Relaxed structures: amorphous SiO2/HfO2 with an oxide layer of 50% Al and 50% Mo

Each slab has the added oxide between SiO2 below and HfO2 above. Learned potentials melted, quenched and relaxed it. DFT then relaxed only its middle, for up to 12 steps.

A slab (Al4Hf24Mo4O114Si24), relaxed in r2SCAN:
170
Lattice="10.5 0 0 0 10.5 0 0 0 30" pbc="T T F"
O 4.651 5.591 5.439
O 7.371 4.934 5.468
O 1.428 1.684 5.715
O 9.384 2.866 5.709
O 2.756 3.813 5.676
O 6.246 7.569 5.654
O 9.777 0.232 5.979
Si 6.162 5.963 5.957
O 4.251 1.66 6.141
Si 10.389 1.69 6.283
O 6.855 2.518 6.319
Si 8.045 3.649 6.296
Si 3.29 5.213 6.258
O 2.093 6.323 6.27
O 6.211 10.37 6.28
Si 2.782 2.344 6.364
O 8.3 8.687 6.428
O 0.492 8.458 6.617
Si 6.706 8.83 6.6
Si 5.757 1.38 6.755
Si 9.676 9.382 6.863
Si 1.117 7.121 7.309
O 6.214 5.723 7.562
O 8.59 4.231 7.736
O 3.717 4.89 7.788
O 10.267 6.33 7.795
O 10.495 1.789 7.915
O 2.528 2.356 7.982
O 6.161 8.542 8.097
O 5.701 1.542 8.367
O 9.468 9.701 8.434
O 0.676 4.146 8.6
Si 9.78 4.975 8.561
Si 5.046 5.304 8.594
O 2.06 7.514 8.58
Si 1.121 2.605 8.756
O 5.526 4.004 9.421
Si 6.224 7.764 9.541
O 5.011 6.644 9.556
Si 5.666 2.427 9.779
O 7.62 6.917 9.766
Si 9.775 9.782 9.981
O 9.22 5.004 10.067
Si 1.845 8.052 10.094
O 0.801 9.294 10.179
O 9.319 0.793 10.254
O 1.062 2.234 10.281
O 7.107 2.269 10.587
O 4.359 2.09 10.736
O 3.226 8.652 10.701
O 6.259 8.857 10.776
Si 8.297 6.004 10.927
O 1.339 6.733 10.904
O 8.87 8.897 10.973
Si 8.358 1.505 11.326
Si 0.635 2.781 11.746
Si 7.507 9.222 11.816
O 0.685 4.388 11.919
O 9.563 2.368 12.101
O 7.266 5.631 12.082
Si 0.547 5.983 12.088
O 9.486 6.512 12.063
O 7.62 0.319 12.198
Si 3.562 1.824 12.158
Si 3.286 9.179 12.244
O 3.679 0.214 12.37
O 1.965 2.174 12.483
O 1.914 8.694 12.964
O 7.488 8.311 13.133
O 4.226 8.212 13.209
O 4.313 2.61 13.333
Al 7.855 6.637 13.439
O 1.196 6.343 13.537
O 3.726 5.805 13.974
Mo 2.795 7.208 14.018
O 8.043 3.368 14.447
O 6.695 5.846 14.672
O 5.6 0.763 14.795
O 9.159 6.45 14.788
Al 4.51 2.243 14.967
Mo 7.064 4.294 15.444
O 5.534 3.412 15.824
O 2.594 7.689 15.764
O 5.922 8.351 15.798
O 3.22 2.018 16.119
Mo 5.973 10.102 16.07
Mo 9.598 6.655 16.504
O 0.082 8.032 16.631
O 0.342 5.33 16.931
O 7.941 4.7 16.997
O 7.443 10.486 16.98
O 7.968 7.31 17.09
O 4.573 10.327 17.097
O 1.031 0.796 17.207
O 4.612 6.497 17.312
Al 6.225 7.362 17.322
Si 2.28 1.795 17.361
Al 3.038 7.282 17.358
O 2.041 3.192 18.253
O 2.853 8.636 18.523
O 6.059 8.729 18.63
O 2.905 0.969 18.743
O 2.546 6.059 18.679
O 6.113 3.739 18.816
O 9.527 8.984 18.822
O 9.456 0.946 18.874
O 9.585 3.65 18.855
Hf 0.733 4.824 18.893
Hf 4.593 5.073 18.938
O 6.348 6.228 18.871
O 9.576 6.215 18.863
Hf 0.599 10.222 18.853
O 6.06 0.832 19.052
Hf 7.918 4.795 19.124
Hf 7.844 10.187 19.097
Hf 4.407 10.084 19.178
O 4.139 3.463 20.238
Hf 2.558 7.482 20.334
Hf 9.629 7.575 20.336
Hf 2.53 2.278 20.352
Hf 6.023 2.323 20.351
Hf 9.589 2.295 20.366
Hf 6.172 7.555 20.424
O 0.957 8.677 20.359
O 0.866 0.856 20.629
O 7.813 3.386 20.617
O 0.904 3.45 20.573
O 4.358 8.64 20.629
O 7.814 8.703 20.581
O 0.888 6.146 20.73
O 4.419 6.099 20.669
O 4.284 0.909 20.849
O 7.857 0.888 20.826
O 7.885 6.137 20.83
O 2.606 2.019 22.464
O 6.1 2.018 22.458
O 9.609 2.021 22.456
O 2.606 7.268 22.46
O 6.103 7.269 22.46
O 9.607 7.271 22.458
O 6.101 4.747 22.649
O 2.604 4.746 22.654
O 9.603 4.749 22.651
O 2.606 9.994 22.652
O 6.102 9.997 22.656
O 9.606 10.001 22.652
Hf 0.857 0.617 22.945
Hf 4.354 0.615 22.949
Hf 7.854 0.614 22.943
Hf 0.853 5.865 22.944
Hf 4.353 5.866 22.945
Hf 7.853 5.866 22.943
Hf 2.603 3.281 24.046
Hf 6.102 3.28 24.039
Hf 9.603 3.279 24.038
Hf 2.604 8.53 24.043
Hf 6.104 8.53 24.044
Hf 9.605 8.533 24.04
O 0.854 1.991 24.415
O 4.355 1.992 24.418
O 7.855 1.991 24.409
O 0.854 7.242 24.412
O 4.353 7.241 24.415
O 7.855 7.241 24.412
O 0.851 4.432 24.469
O 4.354 4.433 24.471
O 7.851 4.43 24.465
O 0.854 9.684 24.47
O 4.352 9.682 24.476
O 7.854 9.682 24.469

A slab (Al4Hf24Mo4O114Si24), relaxed in r2SCAN:
170
Lattice="10.5 0 0 0 10.5 0 0 0 30" pbc="T T F"
O 0.847 8.879 5.313
O 0.932 1.259 5.529
O 0.265 6.257 5.64
O 2.784 7.264 5.655
Si 1.23 7.497 6.083
O 1.045 3.868 6.234
Si 0.783 10.255 6.164
O 8.918 4.305 6.302
O 5.348 8.243 6.265
O 4.71 5.647 6.393
Si 10.377 4.962 6.547
Si 4.135 7.156 6.512
Si 1.398 2.364 6.658
O 9.794 10.191 6.761
O 8.168 1.87 6.884
O 4.761 0.127 7.05
O 2.973 2.084 6.959
O 6.418 3.913 7.08
O 2.071 10.156 7.183
Si 7.937 3.423 7.257
Si 5.804 9.42 7.334
O 7.31 9.97 7.265
Si 8.584 0.428 7.508
Si 3.33 0.616 7.589
Si 5.347 4.935 7.709
O 1.03 7.616 7.713
O 0.608 2.029 8.039
O 10.328 5.417 8.109
O 3.703 7.353 8.071
O 4.253 4.157 8.618
O 5.888 6.121 8.731
O 8.192 3.64 8.831
O 5.713 8.797 8.837
Si 0.256 6.779 8.878
O 9.165 0.664 9.029
Si 4.938 7.411 9.128
O 3.46 0.611 9.196
Si 10.45 1.548 9.445
O 9.397 7.443 9.477
Si 3.763 4.047 10.154
O 0.912 0.605 10.3
O 10.023 2.793 10.398
Si 8.657 3.648 10.356
O 2.982 2.689 10.525
O 2.607 5.122 10.452
Si 3.707 1.254 10.636
O 0.701 6.523 10.619
O 4.404 7.423 10.605
O 8.931 5.165 10.8
Si 9.454 6.667 10.927
O 5.259 1.595 11.044
O 5.078 4.193 11.096
O 7.489 3.011 11.257
Si 5.939 2.932 11.693
O 9.205 10.071 11.706
O 3.083 0.322 11.791
Si 1.918 5.795 11.75
O 1.258 8.85 12.016
Mo 0.369 10.334 11.978
Si 4.506 7.335 12.22
O 8.921 7.346 12.222
O 3.174 6.424 12.555
O 6.011 7.008 12.624
O 0.978 5.08 12.844
O 4.151 8.726 12.911
O 0.629 1.182 13.227
Si 3.595 10.181 13.185
O 5.888 3.063 13.316
Al 7.593 6.856 13.283
O 7.884 5.104 13.435
O 4.901 0.573 13.689
O 10.392 9.506 14.214
O 8.423 2.562 14.429
Mo 7.264 3.775 14.444
O 2.582 10.263 14.399
Si 0.763 5.262 14.539
O 0.505 6.902 14.515
O 5.612 5.507 14.712
O 8.326 7.705 14.707
Al 0.947 0.362 14.765
Si 9.951 8.079 14.752
O 9.944 4.621 15.221
O 2.033 4.707 15.335
Mo 4.662 1.077 15.427
O 3.325 2.171 15.619
O 6.116 1.922 15.894
O 7.289 4.381 16.17
O 4.004 7.029 16.294
O 0.803 0.938 16.38
Mo 5.298 5.778 16.377
O 9.872 8.323 16.401
O 7.359 9.942 16.45
O 4.471 10.076 16.363
Al 7.955 8.336 16.615
O 4.446 4.292 16.809
O 6.635 7.098 16.851
Al 3.717 8.619 17.003
O 2.01 8.964 17.042
Hf 2.489 3.634 17.052
Hf 9.283 3.994 17.069
Si 0.631 8.228 17.491
Hf 7.107 0.884 17.736
O 0.65 4.016 17.692
O 0.856 6.705 17.769
O 8.44 2.325 17.862
Hf 1.242 0.608 18.304
O 2.751 1.999 18.307
O 9.024 5.331 18.449
O 8.109 8.288 18.401
O 5.388 1.383 18.503
O 4.567 8.502 18.536
O 5.539 5.642 18.627
O 0.143 9.2 18.684
O 2.735 4.687 18.837
Hf 6.341 7.422 19.014
O 0.115 1.827 19.16
Hf 0.902 5.552 19.382
O 7.859 0.164 19.458
O 2.573 10.365 19.728
Hf 4.085 1.521 19.917
Hf 8.957 1.73 20.145
Hf 4.112 5.325 20.116
O 2.523 6.842 20.143
Hf 9.155 8.734 20.133
Hf 3.512 8.706 20.312
O 7.726 3.348 20.412
Hf 8.493 5.108 20.381
O 10.366 4.134 20.536
O 7.624 7.009 20.483
O 4.648 3.444 20.603
O 10.268 6.983 20.551
O 5.032 7.154 20.69
O 4.903 10.345 20.725
O 10.016 10.45 20.805
O 3.804 1.774 22.32
O 9.051 1.773 22.317
O 3.799 5.266 22.322
O 9.048 5.266 22.324
O 3.802 8.765 22.323
O 9.051 8.763 22.322
O 1.077 1.769 22.517
O 6.328 1.768 22.512
O 1.074 5.268 22.525
O 6.325 5.267 22.519
O 1.076 8.765 22.52
O 6.326 8.766 22.517
Hf 5.214 0.018 22.806
Hf 10.465 0.018 22.804
Hf 5.211 3.517 22.805
Hf 10.461 3.517 22.809
Hf 5.211 7.015 22.806
Hf 10.462 7.017 22.812
Hf 2.549 1.768 23.904
Hf 7.798 1.768 23.901
Hf 2.548 5.266 23.909
Hf 7.796 5.266 23.907
Hf 2.547 8.766 23.907
Hf 7.797 8.766 23.905
O 1.401 0.018 24.33
O 3.842 0.019 24.276
O 6.651 0.019 24.33
O 9.09 0.02 24.271
O 1.399 3.516 24.336
O 3.84 3.517 24.279
O 6.649 3.516 24.33
O 9.09 3.516 24.281
O 1.399 7.019 24.34
O 3.839 7.016 24.277
O 6.649 7.018 24.333
O 9.089 7.017 24.282
